Relaxed structures from a DFT study of Ta(CH3)2 adsorbed on Si-terminated TaSi2(10-12)

They can include metastable forms and reference structures, such as a clean host or a free molecule. Learned potentials proposed many of the starting structures, and made any amorphous part.

A slab (C2H6Si60Ta28), relaxed in rev-vdW-DF2 with the first 45 atoms held:
96
Lattice="14.3049 0 0 -4.6427 10.6756 0 0 0 25" pbc="T T F"
Si 10.787 1.638 6
Si 6.519 2.264 6.038
Si -0.298 5.197 6
Si 9.74 5.822 6.038
Si 2.923 8.755 6
Si -1.344 9.381 6.038
Si 13.721 0.529 6.488
Si 2.636 4.087 6.488
Si 5.857 7.646 6.488
Ta 8.317 0.564 6.88
Si 4.068 1.101 6.86
Ta 11.538 4.123 6.88
Si 7.289 4.66 6.86
Ta 0.454 7.681 6.88
Si 10.509 8.218 6.86
Ta 0.257 3.004 7.31
Ta 3.478 6.563 7.31
Ta 6.698 10.121 7.31
Ta 1.67 0.107 7.74
Ta 4.891 3.665 7.74
Ta 8.112 7.224 7.74
Si 9.069 3.049 7.759
Si -2.015 6.607 7.759
Si 1.205 10.166 7.759
Si 12.182 1.921 8.132
Si 1.098 5.48 8.132
Si 4.319 9.038 8.132
Si 6.761 2.045 8.581
Si 2.493 2.671 8.62
Si 9.981 5.604 8.581
Si 5.714 6.229 8.62
Si -1.103 9.162 8.581
Si 8.935 9.788 8.62
Si 9.695 0.936 9.069
Si -1.389 4.494 9.069
Si 1.831 8.053 9.069
Si 0.042 1.508 9.442
Si 3.263 5.067 9.442
Si 6.483 8.625 9.442
Ta 4.291 0.971 9.461
Ta 7.512 4.53 9.461
Ta 10.733 8.088 9.461
Ta 10.536 3.411 9.891
Ta -0.548 6.97 9.891
Ta 2.672 10.528 9.891
Ta 11.946 0.521 10.312
Si 5.052 3.448 10.301
Ta 0.864 4.09 10.319
Si 8.265 6.997 10.306
Ta 4.088 7.616 10.311
Si -2.824 10.556 10.308
Si 8.187 2.327 10.711
Si 11.402 5.883 10.7
Si 0.299 9.426 10.722
Si 12.782 3.091 11.177
Si 5.936 6.007 11.237
Si 1.679 6.638 11.183
Si 4.918 10.189 11.159
Si 2.695 2.462 11.257
Si 9.135 9.574 11.255
Si 5.672 1.376 11.668
Si 8.864 4.913 11.717
Si -2.183 8.473 11.713
Ta 0.281 1.406 12.036
Ta 3.529 4.972 12.001
Ta 6.707 8.514 12.03
Si 2.48 9.02 11.998
Si 10.397 1.933 12.215
Si -0.661 5.476 12.257
Ta 3.315 0.243 12.397
Ta 6.541 3.791 12.391
Ta 9.775 7.346 12.37
Ta 7.906 0.883 12.849
Ta 11.121 4.474 12.846
Si 12.202 0.301 12.947
Si 1.135 3.865 12.955
Si 4.287 7.46 12.993
Ta 0.108 8.087 12.987
Si 4.175 2.675 13.219
Si 7.357 6.237 13.23
Si -3.707 9.777 13.236
Si 12.78 2.686 13.592
Si 8.852 3.312 13.626
Si 1.979 6.311 13.594
Si -2.257 6.854 13.584
Si 5.069 9.911 13.585
Si 0.906 10.611 13.642
Ta 2.559 8.816 14.577
H -0.479 8.149 15.119
C 0.571 8.326 15.509
H 0.747 7.448 16.149
H 0.436 9.233 16.127
H 4.526 8.531 16.586
C 3.43 8.643 16.577
H 3.207 9.605 17.085
H 2.999 7.841 17.198

A slab (C2H6Si60Ta28), relaxed in rev-vdW-DF2 with the first 45 atoms held:
96
Lattice="14.3049 0 0 -4.6427 10.6756 0 0 0 25" pbc="T T F"
Si 10.787 1.638 6
Si 6.519 2.264 6.038
Si -0.298 5.197 6
Si 9.74 5.822 6.038
Si 2.923 8.755 6
Si -1.344 9.381 6.038
Si 13.721 0.529 6.488
Si 2.636 4.087 6.488
Si 5.857 7.646 6.488
Ta 8.317 0.564 6.88
Si 4.068 1.101 6.86
Ta 11.538 4.123 6.88
Si 7.289 4.66 6.86
Ta 0.454 7.681 6.88
Si 10.509 8.218 6.86
Ta 0.257 3.004 7.31
Ta 3.478 6.563 7.31
Ta 6.698 10.121 7.31
Ta 1.67 0.107 7.74
Ta 4.891 3.665 7.74
Ta 8.112 7.224 7.74
Si 9.069 3.049 7.759
Si -2.015 6.607 7.759
Si 1.205 10.166 7.759
Si 12.182 1.921 8.132
Si 1.098 5.48 8.132
Si 4.319 9.038 8.132
Si 6.761 2.045 8.581
Si 2.493 2.671 8.62
Si 9.981 5.604 8.581
Si 5.714 6.229 8.62
Si -1.103 9.162 8.581
Si 8.935 9.788 8.62
Si 9.695 0.936 9.069
Si -1.389 4.494 9.069
Si 1.831 8.053 9.069
Si 0.042 1.508 9.442
Si 3.263 5.067 9.442
Si 6.483 8.625 9.442
Ta 4.291 0.971 9.461
Ta 7.512 4.53 9.461
Ta 10.733 8.088 9.461
Ta 10.536 3.411 9.891
Ta -0.548 6.97 9.891
Ta 2.672 10.528 9.891
Ta 11.942 0.52 10.315
Si 5.049 3.446 10.312
Ta 0.862 4.085 10.317
Si 8.271 7.001 10.302
Ta 4.086 7.613 10.304
Si -2.83 10.556 10.301
Si 8.18 2.323 10.738
Si 11.399 5.885 10.696
Si 0.305 9.43 10.701
Si 12.777 3.082 11.172
Si 5.934 6.007 11.232
Si 1.698 6.642 11.171
Si 4.919 10.206 11.157
Si 2.701 2.473 11.25
Si 9.146 9.576 11.252
Si 5.68 1.366 11.706
Si 8.875 4.926 11.694
Si -2.209 8.475 11.712
Ta 0.287 1.409 12.033
Ta 3.522 4.988 12.031
Ta 6.732 8.509 11.998
Si 2.498 9.019 12.016
Si 10.397 1.938 12.233
Si -0.677 5.487 12.219
Ta 3.305 0.244 12.371
Ta 6.54 3.799 12.395
Ta 9.771 7.349 12.379
Ta 11.129 4.484 12.847
Si 12.213 0.316 12.944
Ta 7.917 0.869 12.948
Ta 0.076 8.032 12.871
Si 1.133 3.828 12.955
Si 4.334 7.47 12.982
Si 4.161 2.682 13.232
Si 7.352 6.241 13.222
Si -3.709 9.782 13.238
Si 5.123 9.782 13.548
Si 12.805 2.711 13.587
Si 8.859 3.379 13.607
Si 1.702 6.2 13.576
Si -2.228 6.875 13.616
Si 0.803 10.411 13.636
Ta 2.8 9.078 14.604
H 7.925 1.45 15.094
C 7.798 0.412 15.528
H 8.697 0.3 16.154
H 6.901 0.532 16.164
H 3.36 7.024 16.432
C 3.213 8.114 16.506
H 2.285 8.276 17.097
H 4.05 8.53 17.089

A slab (C2H6Si60Ta28), relaxed in rev-vdW-DF2 with the first 45 atoms held:
96
Lattice="14.3049 0 0 -4.6427 10.6756 0 0 0 25" pbc="T T F"
Si 10.787 1.638 6
Si 6.519 2.264 6.038
Si -0.298 5.197 6
Si 9.74 5.822 6.038
Si 2.923 8.755 6
Si -1.344 9.381 6.038
Si 13.721 0.529 6.488
Si 2.636 4.087 6.488
Si 5.857 7.646 6.488
Ta 8.317 0.564 6.88
Si 4.068 1.101 6.86
Ta 11.538 4.123 6.88
Si 7.289 4.66 6.86
Ta 0.454 7.681 6.88
Si 10.509 8.218 6.86
Ta 0.257 3.004 7.31
Ta 3.478 6.563 7.31
Ta 6.698 10.121 7.31
Ta 1.67 0.107 7.74
Ta 4.891 3.665 7.74
Ta 8.112 7.224 7.74
Si 9.069 3.049 7.759
Si -2.015 6.607 7.759
Si 1.205 10.166 7.759
Si 12.182 1.921 8.132
Si 1.098 5.48 8.132
Si 4.319 9.038 8.132
Si 6.761 2.045 8.581
Si 2.493 2.671 8.62
Si 9.981 5.604 8.581
Si 5.714 6.229 8.62
Si -1.103 9.162 8.581
Si 8.935 9.788 8.62
Si 9.695 0.936 9.069
Si -1.389 4.494 9.069
Si 1.831 8.053 9.069
Si 0.042 1.508 9.442
Si 3.263 5.067 9.442
Si 6.483 8.625 9.442
Ta 4.291 0.971 9.461
Ta 7.512 4.53 9.461
Ta 10.733 8.088 9.461
Ta 10.536 3.411 9.891
Ta -0.548 6.97 9.891
Ta 2.672 10.528 9.891
Ta 11.942 0.52 10.315
Si 5.049 3.447 10.312
Ta 0.862 4.084 10.317
Si 8.271 7.001 10.302
Ta 4.086 7.613 10.304
Si -2.829 10.556 10.301
Si 8.181 2.323 10.738
Si 11.399 5.885 10.696
Si 0.305 9.43 10.701
Si 2.701 2.473 11.25
Si 12.777 3.082 11.172
Si 5.934 6.007 11.232
Si 1.698 6.643 11.171
Si 4.919 10.205 11.156
Si 9.146 9.576 11.252
Si 5.68 1.366 11.706
Si 8.875 4.926 11.694
Si -2.209 8.475 11.712
Ta 0.287 1.409 12.033
Ta 3.522 4.988 12.031
Ta 6.733 8.509 11.998
Si 2.498 9.019 12.017
Si 10.397 1.938 12.233
Si -0.677 5.487 12.218
Ta 3.305 0.244 12.372
Ta 6.54 3.8 12.395
Ta 9.771 7.349 12.379
Ta 11.129 4.484 12.847
Si 12.213 0.316 12.944
Ta 7.917 0.87 12.947
Ta 0.076 8.033 12.872
Si 1.133 3.827 12.956
Si 4.334 7.471 12.983
Si 4.161 2.683 13.232
Si 7.352 6.241 13.222
Si -3.709 9.783 13.238
Si 5.123 9.783 13.547
Si 12.805 2.711 13.587
Si 8.858 3.38 13.607
Si 1.7 6.199 13.576
Si -2.228 6.875 13.616
Si 0.804 10.411 13.636
Ta 2.8 9.079 14.605
H 7.937 1.448 15.095
C 7.803 0.411 15.53
H 8.704 0.293 16.153
H 6.908 0.535 16.166
H 3.353 7.017 16.427
C 3.215 8.108 16.505
H 2.295 8.276 17.106
H 4.061 8.518 17.08

A slab (C2H6Si60Ta28), relaxed in rev-vdW-DF2 with the first 45 atoms held:
96
Lattice="14.3049 0 0 -4.6427 10.6756 0 0 0 25" pbc="T T F"
Si 10.787 1.638 6
Si 6.519 2.264 6.038
Si -0.298 5.197 6
Si 9.74 5.822 6.038
Si 2.923 8.755 6
Si -1.344 9.381 6.038
Si 13.721 0.529 6.488
Si 2.636 4.087 6.488
Si 5.857 7.646 6.488
Ta 8.317 0.564 6.88
Si 4.068 1.101 6.86
Ta 11.538 4.123 6.88
Si 7.289 4.66 6.86
Ta 0.454 7.681 6.88
Si 10.509 8.218 6.86
Ta 0.257 3.004 7.31
Ta 3.478 6.563 7.31
Ta 6.698 10.121 7.31
Ta 1.67 0.107 7.74
Ta 4.891 3.665 7.74
Ta 8.112 7.224 7.74
Si 9.069 3.049 7.759
Si -2.015 6.607 7.759
Si 1.205 10.166 7.759
Si 12.182 1.921 8.132
Si 1.098 5.48 8.132
Si 4.319 9.038 8.132
Si 6.761 2.045 8.581
Si 2.493 2.671 8.62
Si 9.981 5.604 8.581
Si 5.714 6.229 8.62
Si -1.103 9.162 8.581
Si 8.935 9.788 8.62
Si 9.695 0.936 9.069
Si -1.389 4.494 9.069
Si 1.831 8.053 9.069
Si 0.042 1.508 9.442
Si 3.263 5.067 9.442
Si 6.483 8.625 9.442
Ta 4.291 0.971 9.461
Ta 7.512 4.53 9.461
Ta 10.733 8.088 9.461
Ta 10.536 3.411 9.891
Ta -0.548 6.97 9.891
Ta 2.672 10.528 9.891
Ta 11.95 0.533 10.323
Si 5.045 3.44 10.308
Ta 0.867 4.056 10.306
Si 8.259 6.997 10.31
Ta 4.08 7.636 10.315
Si -2.81 10.56 10.301
Si 8.182 2.324 10.701
Si 11.377 5.872 10.721
Si 0.325 9.448 10.712
Si 2.721 2.449 11.23
Si 12.762 3.071 11.183
Si 1.698 6.643 11.178
Si 4.918 10.209 11.182
Si 5.92 6.019 11.258
Si 9.141 9.578 11.256
Si 5.644 1.355 11.718
Si 8.907 4.914 11.712
Si -2.188 8.488 11.672
Ta 0.316 1.412 11.997
Ta 3.49 4.96 12.029
Si -0.75 5.46 11.983
Ta 6.73 8.527 12.034
Si 2.533 9.045 12.215
Si 10.418 1.918 12.261
Ta 3.322 0.232 12.389
Ta 6.557 3.788 12.372
Ta 9.763 7.359 12.396
Ta 7.899 0.916 12.847
Ta 0.041 7.994 12.847
Si 12.215 0.318 12.962
Si 1.084 3.885 12.98
Ta 11.192 4.537 13.013
Si 4.354 7.399 12.952
Si 4.128 2.68 13.233
Si 7.382 6.218 13.239
Si -3.68 9.791 13.217
Si -1.199 2.763 13.596
Si 8.834 3.296 13.588
Si 1.761 6.248 13.614
Si 4.901 9.785 13.593
Si 0.991 10.424 13.625
Si -2.315 7.064 13.668
Ta -0.693 5.226 14.547
C 11.368 4.633 15.376
H 10.521 5.306 15.573
H 11.144 3.638 15.781
H -2.141 5.021 16.079
H 1.217 4.617 16.502
C 0.151 4.894 16.56
H 0.11 5.867 17.093
H -0.355 4.154 17.2

A slab (C2H6Si60Ta28), relaxed in rev-vdW-DF2 with the first 45 atoms held:
96
Lattice="14.3049 0 0 -4.6427 10.6756 0 0 0 25" pbc="T T F"
Si 10.787 1.638 6
Si 6.519 2.264 6.038
Si -0.298 5.197 6
Si 9.74 5.822 6.038
Si 2.923 8.755 6
Si -1.344 9.381 6.038
Si 13.721 0.529 6.488
Si 2.636 4.087 6.488
Si 5.857 7.646 6.488
Ta 8.317 0.564 6.88
Si 4.068 1.101 6.86
Ta 11.538 4.123 6.88
Si 7.289 4.66 6.86
Ta 0.454 7.681 6.88
Si 10.509 8.218 6.86
Ta 0.257 3.004 7.31
Ta 3.478 6.563 7.31
Ta 6.698 10.121 7.31
Ta 1.67 0.107 7.74
Ta 4.891 3.665 7.74
Ta 8.112 7.224 7.74
Si 9.069 3.049 7.759
Si -2.015 6.607 7.759
Si 1.205 10.166 7.759
Si 12.182 1.921 8.132
Si 1.098 5.48 8.132
Si 4.319 9.038 8.132
Si 6.761 2.045 8.581
Si 2.493 2.671 8.62
Si 9.981 5.604 8.581
Si 5.714 6.229 8.62
Si -1.103 9.162 8.581
Si 8.935 9.788 8.62
Si 9.695 0.936 9.069
Si -1.389 4.494 9.069
Si 1.831 8.053 9.069
Si 0.042 1.508 9.442
Si 3.263 5.067 9.442
Si 6.483 8.625 9.442
Ta 4.291 0.971 9.461
Ta 7.512 4.53 9.461
Ta 10.733 8.088 9.461
Ta 10.536 3.411 9.891
Ta -0.548 6.97 9.891
Ta 2.672 10.528 9.891
Ta 11.946 0.521 10.312
Si 5.052 3.448 10.301
Ta 0.864 4.09 10.319
Si 8.265 6.997 10.306
Ta 4.088 7.616 10.311
Si -2.824 10.556 10.308
Si 8.187 2.327 10.711
Si 11.402 5.883 10.7
Si 0.299 9.425 10.722
Si 12.782 3.091 11.177
Si 5.936 6.007 11.236
Si 1.679 6.638 11.183
Si 4.918 10.189 11.159
Si 2.695 2.462 11.257
Si 9.135 9.574 11.255
Si 5.672 1.376 11.668
Si 8.864 4.913 11.717
Si -2.183 8.473 11.713
Ta 0.281 1.406 12.036
Ta 3.529 4.972 12.001
Ta 6.707 8.514 12.03
Si 2.48 9.02 11.998
Si 10.397 1.932 12.215
Si -0.661 5.476 12.257
Ta 3.315 0.243 12.398
Ta 6.541 3.791 12.391
Ta 9.776 7.346 12.37
Ta 7.906 0.883 12.849
Ta 11.121 4.474 12.846
Si 12.202 0.301 12.947
Si 1.135 3.864 12.955
Si 4.287 7.46 12.992
Ta 0.109 8.087 12.988
Si 4.176 2.675 13.219
Si 7.357 6.237 13.23
Si -3.707 9.777 13.236
Si 12.78 2.687 13.592
Si 8.852 3.312 13.626
Si 1.98 6.311 13.593
Si -2.257 6.854 13.584
Si 5.068 9.91 13.586
Si 0.907 10.611 13.642
Ta 2.56 8.814 14.576
H -0.48 8.156 15.121
C 0.572 8.327 15.51
H 0.745 7.447 16.147
H 0.442 9.233 16.13
H 4.531 8.491 16.575
C 3.437 8.623 16.573
H 3.235 9.589 17.084
H 2.996 7.828 17.195
